Relaxed structures from a DFT study of Hf on Ir's site at the top of the slip by 1/6[11-2] on (111) in Ir (Fm-3m)

They can include metastable forms and reference structures, such as a clean host or a free molecule. Learned potentials proposed many of the starting structures, and made any amorphous part.

A guest at one site (HfIr119), relaxed in r2SCAN with the slip held:
120
Lattice="8.1569 -4.7094 0 0 9.4187 0 -0.571 1.2401 22.2693" pbc="T T T"
Ir 5.439 -1.571 1.071
Ir 1.36 0.785 1.072
Ir 4.077 0.785 1.074
Ir 6.798 0.784 1.071
Ir -0.003 3.141 1.075
Ir 2.719 3.139 1.073
Ir 5.44 3.14 1.074
Ir 1.36 5.496 1.071
Ir 4.078 5.495 1.07
Ir 6.798 5.494 1.072
Ir -0.001 7.849 1.071
Ir 2.719 7.846 1.076
Ir 4.077 -0.783 3.287
Ir 6.797 -0.785 3.293
Ir 0.001 1.571 3.287
Ir 2.719 1.569 3.299
Ir 5.435 1.571 3.285
Ir 1.361 3.923 3.286
Ir 4.077 3.923 3.286
Ir 6.798 3.924 3.293
Ir 0 6.279 3.288
Ir 2.719 6.279 3.294
Ir 5.438 6.279 3.287
Ir 1.361 8.634 3.286
Ir 6.801 -2.36 5.513
Ir 2.721 0.001 5.516
Ir 5.452 -0.007 5.487
Ir 6.794 2.348 5.509
Ir 1.362 2.356 5.517
Ir 4.078 2.354 5.517
Ir 0.006 4.707 5.509
Ir 2.72 4.725 5.488
Ir 5.431 4.71 5.509
Ir 1.357 7.07 5.514
Ir 4.08 7.071 5.509
Ir -0.017 9.409 5.481
Ir 5.44 -1.567 7.726
Ir 1.356 0.783 7.718
Ir 4.076 0.785 7.74
Ir 6.798 0.78 7.721
Ir 0.008 3.14 7.733
Ir 2.718 3.138 7.741
Ir 5.432 3.136 7.73
Ir 1.364 5.495 7.726
Ir 4.074 5.497 7.721
Ir 6.798 5.491 7.722
Ir -0.003 7.85 7.722
Ir 2.724 7.856 7.734
Ir 4.082 -0.807 9.946
Ir 6.795 -0.782 9.932
Ir -0.03 1.582 9.91
Ir 5.467 1.572 9.917
Ir 1.341 3.938 9.944
Ir 4.095 3.949 9.918
Ir 6.803 3.927 9.933
Ir 0.001 6.279 9.937
Ir 2.721 6.275 9.931
Ir 5.439 6.281 9.937
Ir 1.354 8.603 9.911
Hf 2.717 1.568 10.053
Ir 0.807 0.467 12.221
Ir 4.831 2.789 12.242
Ir 4.863 -1.908 12.268
Ir 7.589 -1.902 12.259
Ir 3.556 0.399 12.335
Ir 6.223 0.466 12.258
Ir 7.584 2.812 12.26
Ir 2.124 2.881 12.334
Ir 0.779 5.165 12.268
Ir 3.516 5.157 12.258
Ir 6.226 5.161 12.26
Ir 2.147 7.524 12.258
Ir 7.592 -3.47 14.459
Ir 3.503 -1.137 14.51
Ir 6.224 -1.116 14.469
Ir 2.15 1.241 14.467
Ir 4.875 1.247 14.482
Ir 7.584 1.243 14.47
Ir 0.767 3.602 14.511
Ir 3.516 3.597 14.482
Ir 6.229 3.597 14.468
Ir 2.145 5.949 14.468
Ir 4.871 5.946 14.471
Ir 0.791 8.31 14.459
Ir 6.228 -2.686 16.685
Ir 2.145 -0.329 16.69
Ir 4.869 -0.33 16.692
Ir 7.581 -0.328 16.69
Ir 0.788 2.022 16.689
Ir 3.508 2.026 16.686
Ir 6.228 2.029 16.693
Ir 2.149 4.381 16.692
Ir 4.872 4.38 16.693
Ir 7.585 4.379 16.684
Ir 0.788 6.737 16.685
Ir 3.506 6.73 16.689
Ir 4.867 -1.901 18.907
Ir 7.584 -1.899 18.909
Ir 0.787 0.455 18.904
Ir 3.508 0.454 18.908
Ir 6.226 0.456 18.91
Ir 2.149 2.81 18.906
Ir 4.867 2.81 18.906
Ir 7.588 2.811 18.909
Ir 0.787 5.165 18.907
Ir 3.508 5.164 18.908
Ir 6.228 5.166 18.911
Ir 2.147 7.519 18.911
Ir 7.586 -3.469 21.125
Ir 3.508 -1.114 21.126
Ir 6.227 -1.115 21.123
Ir 2.147 1.241 21.122
Ir 4.865 1.242 21.127
Ir 7.586 1.241 21.125
Ir 0.79 3.595 21.124
Ir 3.506 3.591 21.125
Ir 6.226 3.595 21.125
Ir 2.148 5.949 21.123
Ir 4.867 5.95 21.125
Ir 0.789 8.304 21.126

A guest at one site (HfIr119), relaxed in r2SCAN with the slip held:
120
Lattice="8.1569 -4.7094 0 0 9.4187 0 -0.571 1.2401 22.2693" pbc="T T T"
Ir 5.438 -1.57 1.072
Ir 1.36 0.785 1.076
Ir 4.078 0.786 1.067
Ir 6.798 0.785 1.071
Ir 0 3.139 1.066
Ir 2.719 3.139 1.067
Ir 5.438 3.139 1.074
Ir 1.359 5.495 1.072
Ir 4.079 5.494 1.071
Ir 6.798 5.494 1.066
Ir 0.001 7.849 1.065
Ir 2.718 7.849 1.067
Ir 4.093 -0.793 3.263
Ir 6.802 -0.786 3.292
Ir 0.001 1.57 3.292
Ir 2.717 1.569 3.293
Ir 5.434 1.566 3.292
Ir 1.36 3.941 3.263
Ir 4.074 3.923 3.293
Ir 6.783 3.916 3.263
Ir -0.001 6.284 3.293
Ir 2.721 6.284 3.292
Ir 5.441 6.276 3.292
Ir 1.36 8.634 3.292
Ir 6.802 -2.357 5.521
Ir 2.727 -0.004 5.499
Ir 5.439 -0.004 5.509
Ir 1.361 2.366 5.5
Ir 4.075 2.352 5.521
Ir 6.795 2.354 5.51
Ir 0.002 4.71 5.513
Ir 2.716 4.713 5.51
Ir 5.436 4.708 5.51
Ir 1.36 7.069 5.521
Ir 4.08 7.066 5.513
Ir -0.01 9.412 5.493
Ir 5.436 -1.57 7.732
Ir 4.09 0.783 7.736
Ir 6.796 0.784 7.73
Ir 5.439 3.14 7.728
Ir -0.005 3.152 7.736
Ir 2.724 3.151 7.735
Ir 1.358 5.493 7.733
Ir 4.076 5.493 7.73
Ir 6.787 5.493 7.73
Ir -0.007 7.839 7.731
Ir 2.727 7.838 7.738
Hf 1.363 0.787 7.777
Ir 4.069 -0.78 9.941
Ir 6.793 -0.783 9.942
Ir 5.453 1.572 9.934
Ir 1.36 3.914 9.94
Ir 4.088 3.937 9.935
Ir 6.8 3.926 9.927
Ir -0.001 6.27 9.935
Ir 2.719 6.275 9.942
Ir 5.43 6.284 9.934
Ir -0.033 1.564 9.978
Ir 2.768 1.599 9.98
Ir 1.339 8.607 9.976
Ir 4.868 -1.897 12.265
Ir 7.583 -1.882 12.294
Ir 3.505 0.446 12.276
Ir 0.794 0.459 12.267
Ir 6.221 0.459 12.264
Ir 2.138 2.812 12.275
Ir 4.861 2.806 12.262
Ir 7.589 2.809 12.256
Ir 0.791 5.164 12.265
Ir 3.508 5.158 12.264
Ir 6.227 5.168 12.256
Ir 2.162 7.508 12.293
Ir 7.586 -3.471 14.47
Ir 3.51 -1.118 14.483
Ir 6.226 -1.113 14.472
Ir 2.147 1.239 14.472
Ir 4.866 1.241 14.469
Ir 7.585 1.243 14.466
Ir 0.787 3.599 14.482
Ir 3.508 3.594 14.47
Ir 6.227 3.596 14.467
Ir 2.149 5.949 14.47
Ir 4.869 5.947 14.466
Ir 0.786 8.304 14.469
Ir 6.226 -2.684 16.685
Ir 2.148 -0.33 16.687
Ir 4.867 -0.328 16.688
Ir 7.585 -0.328 16.686
Ir 0.789 2.024 16.685
Ir 3.509 2.026 16.684
Ir 6.226 2.025 16.684
Ir 2.148 4.379 16.686
Ir 4.868 4.38 16.685
Ir 7.585 4.379 16.683
Ir 0.788 6.735 16.687
Ir 3.508 6.732 16.686
Ir 4.867 -1.9 18.905
Ir 7.587 -1.9 18.903
Ir 0.788 0.457 18.903
Ir 3.506 0.456 18.906
Ir 6.227 0.456 18.906
Ir 2.147 2.808 18.904
Ir 4.866 2.81 18.905
Ir 7.586 2.81 18.905
Ir 0.789 5.164 18.904
Ir 3.508 5.164 18.906
Ir 6.226 5.164 18.904
Ir 2.148 7.519 18.906
Ir 7.587 -3.469 21.121
Ir 3.509 -1.115 21.121
Ir 6.225 -1.114 21.123
Ir 2.147 1.24 21.121
Ir 4.868 1.24 21.121
Ir 7.587 1.242 21.121
Ir 0.788 3.595 21.121
Ir 3.509 3.595 21.125
Ir 6.225 3.595 21.121
Ir 4.866 5.949 21.121
Ir 2.148 5.95 21.12
Ir 0.788 8.302 21.124

A guest at one site (HfIr119), relaxed in r2SCAN with the slip held:
120
Lattice="8.1569 -4.7094 0 0 9.4187 0 -0.571 1.2401 22.2693" pbc="T T T"
Ir 4.095 0.775 1.041
Ir 1.359 5.513 1.041
Ir 6.781 5.485 1.042
Ir 5.441 -1.574 1.072
Ir 1.36 0.785 1.07
Ir 6.802 0.784 1.073
Ir 0 3.14 1.07
Ir 2.719 3.139 1.07
Ir 5.434 3.135 1.072
Ir 4.073 5.493 1.073
Ir -0.002 7.854 1.073
Ir 2.721 7.854 1.073
Ir 4.081 -0.784 3.291
Ir 6.801 -0.787 3.298
Ir -0.011 1.562 3.271
Ir 2.73 1.562 3.27
Ir 5.439 1.568 3.293
Ir 1.359 3.939 3.27
Ir 4.075 3.922 3.298
Ir 6.794 3.925 3.291
Ir 0.001 6.282 3.291
Ir 2.718 6.281 3.292
Ir 5.436 6.277 3.291
Ir 1.36 8.638 3.298
Ir 6.784 -2.355 5.518
Ir 2.727 -0.01 5.518
Ir 5.439 -0.001 5.517
Hf 1.358 2.354 5.51
Ir 4.091 2.354 5.519
Ir 6.799 2.355 5.518
Ir -0.006 4.72 5.516
Ir 2.725 4.721 5.517
Ir 5.437 4.709 5.516
Ir 1.36 7.065 5.517
Ir 4.078 7.064 5.518
Ir -0.008 9.407 5.518
Ir 5.436 -1.566 7.738
Ir 4.075 0.786 7.731
Ir 6.795 0.783 7.738
Ir 5.439 3.143 7.738
Ir 1.359 5.491 7.73
Ir 4.081 5.493 7.738
Ir 6.801 5.496 7.731
Ir 0.002 7.846 7.738
Ir 2.717 7.848 7.739
Ir 1.359 0.775 7.759
Ir -0.007 3.143 7.759
Ir 2.728 3.146 7.758
Ir 4.071 -0.785 9.94
Ir -0.009 1.565 9.949
Ir 2.721 1.57 9.944
Ir 5.436 1.575 9.942
Ir 1.36 3.926 9.944
Ir 6.802 3.925 9.937
Ir -0.004 6.272 9.939
Ir 2.723 6.275 9.942
Ir 5.441 6.283 9.938
Ir 6.786 -0.771 9.978
Ir 4.09 3.931 9.977
Ir 1.367 8.617 9.977
Ir 4.868 -1.9 12.262
Ir 7.587 -1.898 12.271
Ir 0.79 0.455 12.272
Ir 3.509 0.455 12.268
Ir 6.223 0.454 12.268
Ir 2.146 2.808 12.261
Ir 4.868 2.81 12.274
Ir 7.585 2.81 12.262
Ir 0.789 5.166 12.268
Ir 3.507 5.165 12.274
Ir 6.228 5.166 12.26
Ir 2.144 7.518 12.267
Ir 7.585 -3.47 14.468
Ir 3.507 -1.116 14.466
Ir 6.225 -1.115 14.471
Ir 2.149 1.241 14.47
Ir 4.867 1.241 14.471
Ir 7.585 1.24 14.467
Ir 0.791 3.596 14.468
Ir 3.508 3.595 14.469
Ir 6.227 3.595 14.468
Ir 2.148 5.949 14.469
Ir 4.867 5.95 14.469
Ir 0.788 8.304 14.472
Ir 6.227 -2.684 16.683
Ir 2.148 -0.329 16.684
Ir 4.868 -0.331 16.684
Ir 7.588 -0.33 16.682
Ir 0.788 2.026 16.68
Ir 3.506 2.026 16.685
Ir 6.227 2.026 16.683
Ir 2.147 4.378 16.684
Ir 4.867 4.379 16.684
Ir 7.586 4.38 16.684
Ir 0.788 6.734 16.683
Ir 3.507 6.734 16.683
Ir 4.866 -1.901 18.901
Ir 7.586 -1.899 18.902
Ir 0.789 0.454 18.904
Ir 3.509 0.455 18.901
Ir 6.225 0.456 18.903
Ir 2.147 2.811 18.901
Ir 4.868 2.809 18.901
Ir 7.586 2.811 18.901
Ir 0.788 5.164 18.903
Ir 3.509 5.165 18.905
Ir 6.225 5.164 18.9
Ir 2.148 7.52 18.9
Ir 7.586 -3.469 21.115
Ir 3.507 -1.115 21.12
Ir 6.227 -1.115 21.116
Ir 2.147 1.241 21.115
Ir 4.868 1.239 21.121
Ir 7.586 1.24 21.115
Ir 0.789 3.594 21.125
Ir 3.507 3.596 21.116
Ir 6.226 3.594 21.121
Ir 2.148 5.948 21.116
Ir 4.867 5.949 21.121
Ir 0.789 8.306 21.122

A guest at one site (HfIr119), relaxed in r2SCAN with the slip held:
120
Lattice="8.1569 -4.7094 0 0 9.4187 0 -0.571 1.2401 22.2693" pbc="T T T"
Ir 5.441 -1.569 1.071
Ir 1.348 0.778 1.053
Ir 4.089 0.779 1.052
Ir 6.799 0.782 1.07
Ir 0.003 3.138 1.077
Ir 5.434 3.137 1.078
Ir 2.72 3.153 1.053
Ir 1.362 5.497 1.071
Ir 4.076 5.496 1.07
Ir 6.796 5.491 1.071
Ir -0.004 7.85 1.071
Ir 2.719 7.852 1.078
Ir 4.084 -0.796 3.297
Ir 6.797 -0.784 3.295
Ir -0.014 1.57 3.293
Hf 2.719 1.569 3.295
Ir 5.452 1.57 3.296
Ir 1.352 3.936 3.295
Ir 4.086 3.936 3.295
Ir 6.798 3.925 3.296
Ir 0 6.28 3.296
Ir 2.719 6.279 3.295
Ir 5.438 6.279 3.296
Ir 1.353 8.622 3.294
Ir 6.797 -2.352 5.522
Ir 2.72 -0.015 5.541
Ir 5.434 0.002 5.516
Ir 1.349 2.363 5.541
Ir 4.088 2.361 5.542
Ir 6.798 2.357 5.522
Ir -0.003 4.709 5.521
Ir 2.719 4.706 5.514
Ir 5.44 4.708 5.522
Ir 1.361 7.063 5.522
Ir 4.077 7.061 5.521
Ir 0.003 9.421 5.515
Ir 5.433 -1.569 7.737
Ir 1.362 0.786 7.739
Ir 4.077 0.784 7.74
Ir 6.793 0.789 7.737
Ir 2.717 3.139 7.739
Ir 1.358 5.489 7.737
Ir 4.079 5.489 7.736
Ir 6.802 5.499 7.737
Ir 0.006 7.85 7.738
Ir -0.018 3.148 7.767
Ir 5.459 3.151 7.767
Ir 2.717 7.83 7.767
Ir 4.079 -0.786 9.948
Ir 6.797 -0.783 9.942
Ir 0 1.566 9.949
Ir 2.72 1.572 9.938
Ir 5.437 1.569 9.948
Ir 1.36 3.925 9.947
Ir 4.078 3.924 9.948
Ir 6.797 3.925 9.941
Ir 0.002 6.279 9.943
Ir 2.72 6.278 9.941
Ir 5.438 6.28 9.943
Ir 1.358 8.635 9.949
Ir 4.867 -1.901 12.265
Ir 7.586 -1.899 12.266
Ir 0.788 0.455 12.266
Ir 3.507 0.455 12.264
Ir 6.227 0.455 12.264
Ir 2.147 2.808 12.261
Ir 4.868 2.81 12.264
Ir 7.586 2.81 12.263
Ir 0.788 5.166 12.265
Ir 3.508 5.166 12.262
Ir 6.227 5.165 12.265
Ir 2.148 7.52 12.267
Ir 7.585 -3.469 14.467
Ir 3.508 -1.114 14.468
Ir 6.227 -1.115 14.467
Ir 2.148 1.242 14.465
Ir 4.866 1.241 14.467
Ir 7.586 1.24 14.466
Ir 0.791 3.595 14.465
Ir 3.505 3.593 14.464
Ir 6.226 3.595 14.467
Ir 2.148 5.949 14.465
Ir 4.867 5.95 14.467
Ir 0.789 8.304 14.467
Ir 6.226 -2.685 16.679
Ir 2.148 -0.331 16.682
Ir 4.868 -0.329 16.679
Ir 7.584 -0.329 16.682
Ir 0.789 2.025 16.68
Ir 3.507 2.025 16.68
Ir 6.227 2.025 16.679
Ir 2.148 4.379 16.68
Ir 4.868 4.38 16.682
Ir 7.585 4.38 16.678
Ir 0.789 6.736 16.68
Ir 3.507 6.735 16.678
Ir 4.867 -1.9 18.9
Ir 7.586 -1.899 18.895
Ir 0.788 0.455 18.896
Ir 3.507 0.456 18.895
Ir 6.228 0.455 18.902
Ir 2.148 2.81 18.905
Ir 4.867 2.811 18.896
Ir 7.586 2.81 18.9
Ir 0.789 5.164 18.895
Ir 3.508 5.164 18.896
Ir 6.226 5.164 18.902
Ir 2.148 7.521 18.902
Ir 7.569 -3.479 21.09
Ir 3.509 -1.109 21.122
Ir 6.23 -1.119 21.121
Ir 2.148 1.241 21.119
Ir 4.884 1.231 21.09
Ir 7.591 1.239 21.122
Ir 0.788 3.595 21.119
Ir 3.508 3.594 21.12
Ir 6.223 3.59 21.121
Ir 4.861 5.948 21.122
Ir 2.148 5.968 21.09
Ir 0.787 8.31 21.122

A guest at one site (HfIr119), relaxed in r2SCAN with the slip held:
120
Lattice="8.1569 -4.7094 0 0 9.4187 0 -0.571 1.2401 22.2693" pbc="T T T"
Ir 5.438 -1.569 1.075
Hf 1.36 0.785 1.076
Ir 4.092 0.785 1.076
Ir 6.798 0.785 1.075
Ir 5.438 3.14 1.076
Ir -0.007 3.152 1.075
Ir 2.725 3.151 1.075
Ir 1.36 5.494 1.075
Ir 4.078 5.494 1.075
Ir 6.784 5.494 1.075
Ir -0.007 7.838 1.076
Ir 2.726 7.836 1.076
Ir 4.075 -0.783 3.293
Ir 6.794 -0.785 3.299
Ir -0.011 1.575 3.32
Ir 2.731 1.577 3.32
Ir 5.439 1.573 3.3
Ir 1.359 3.921 3.293
Ir 4.082 3.924 3.3
Ir 6.801 3.927 3.293
Ir 0.002 6.277 3.299
Ir 2.717 6.276 3.3
Ir 5.437 6.283 3.299
Ir 1.359 8.62 3.318
Ir 2.719 0 5.523
Ir 5.434 0.004 5.521
Ir 1.359 2.354 5.523
Ir 6.803 2.355 5.521
Ir -0.002 4.704 5.52
Ir 2.721 4.704 5.52
Ir 5.442 4.714 5.521
Ir 4.073 7.065 5.52
Ir 0 9.419 5.522
Ir 6.781 -2.345 5.551
Ir 4.094 2.364 5.551
Ir 1.36 7.045 5.55
Ir 5.436 -1.569 7.738
Ir 1.359 0.785 7.733
Ir 4.079 0.784 7.744
Ir 6.797 0.785 7.739
Ir 0 3.139 7.743
Ir 2.719 3.14 7.744
Ir 5.439 3.14 7.737
Ir 1.36 5.493 7.737
Ir 4.078 5.494 7.739
Ir 6.798 5.494 7.742
Ir 0 7.849 7.743
Ir 2.719 7.85 7.743
Ir 4.077 -0.788 9.941
Ir 6.796 -0.785 9.943
Ir 0.001 1.57 9.94
Ir 2.719 1.57 9.94
Ir 5.439 1.572 9.943
Ir 1.356 3.924 9.939
Ir 4.08 3.924 9.944
Ir 6.798 3.926 9.94
Ir 0.002 6.278 9.943
Ir 2.72 6.278 9.943
Ir 5.438 6.28 9.942
Ir 1.359 8.635 9.94
Ir 4.868 -1.901 12.261
Ir 7.588 -1.9 12.259
Ir 0.788 0.456 12.258
Ir 3.507 0.458 12.263
Ir 6.226 0.455 12.261
Ir 2.15 2.809 12.262
Ir 4.866 2.809 12.263
Ir 7.586 2.81 12.261
Ir 0.788 5.164 12.261
Ir 3.505 5.163 12.261
Ir 6.226 5.165 12.26
Ir 2.149 7.52 12.262
Ir 7.586 -3.469 14.462
Ir 3.509 -1.115 14.462
Ir 6.224 -1.114 14.465
Ir 2.147 1.241 14.464
Ir 4.868 1.24 14.463
Ir 7.586 1.24 14.463
Ir 0.789 3.594 14.463
Ir 3.51 3.596 14.468
Ir 6.225 3.594 14.461
Ir 4.866 5.949 14.462
Ir 2.148 5.95 14.462
Ir 0.788 8.302 14.464
Ir 6.227 -2.684 16.673
Ir 2.147 -0.33 16.673
Ir 4.868 -0.33 16.68
Ir 7.586 -0.33 16.673
Ir 0.789 2.025 16.683
Ir 3.507 2.025 16.674
Ir 6.226 2.025 16.679
Ir 2.148 4.38 16.674
Ir 4.866 4.38 16.68
Ir 7.586 4.38 16.673
Ir 0.789 6.735 16.68
Ir 3.507 6.734 16.678
Ir 4.871 -1.904 18.902
Ir 7.585 -1.9 18.899
Ir 3.524 0.446 18.871
Ir 0.789 0.455 18.899
Ir 6.232 0.454 18.902
Ir 2.148 2.809 18.9
Ir 4.863 2.806 18.902
Ir 7.584 2.816 18.902
Ir 0.788 5.184 18.872
Ir 3.502 5.163 18.902
Ir 6.21 5.155 18.871
Ir 2.15 7.525 18.902
Ir 7.575 -3.476 21.101
Ir 3.511 -1.114 21.12
Ir 6.23 -1.117 21.127
Ir 2.159 1.234 21.101
Ir 4.868 1.237 21.12
Ir 7.588 1.243 21.12
Ir 0.789 3.608 21.101
Ir 3.504 3.593 21.127
Ir 6.224 3.595 21.12
Ir 4.865 5.947 21.12
Ir 2.146 5.952 21.12
Ir 0.789 8.309 21.128
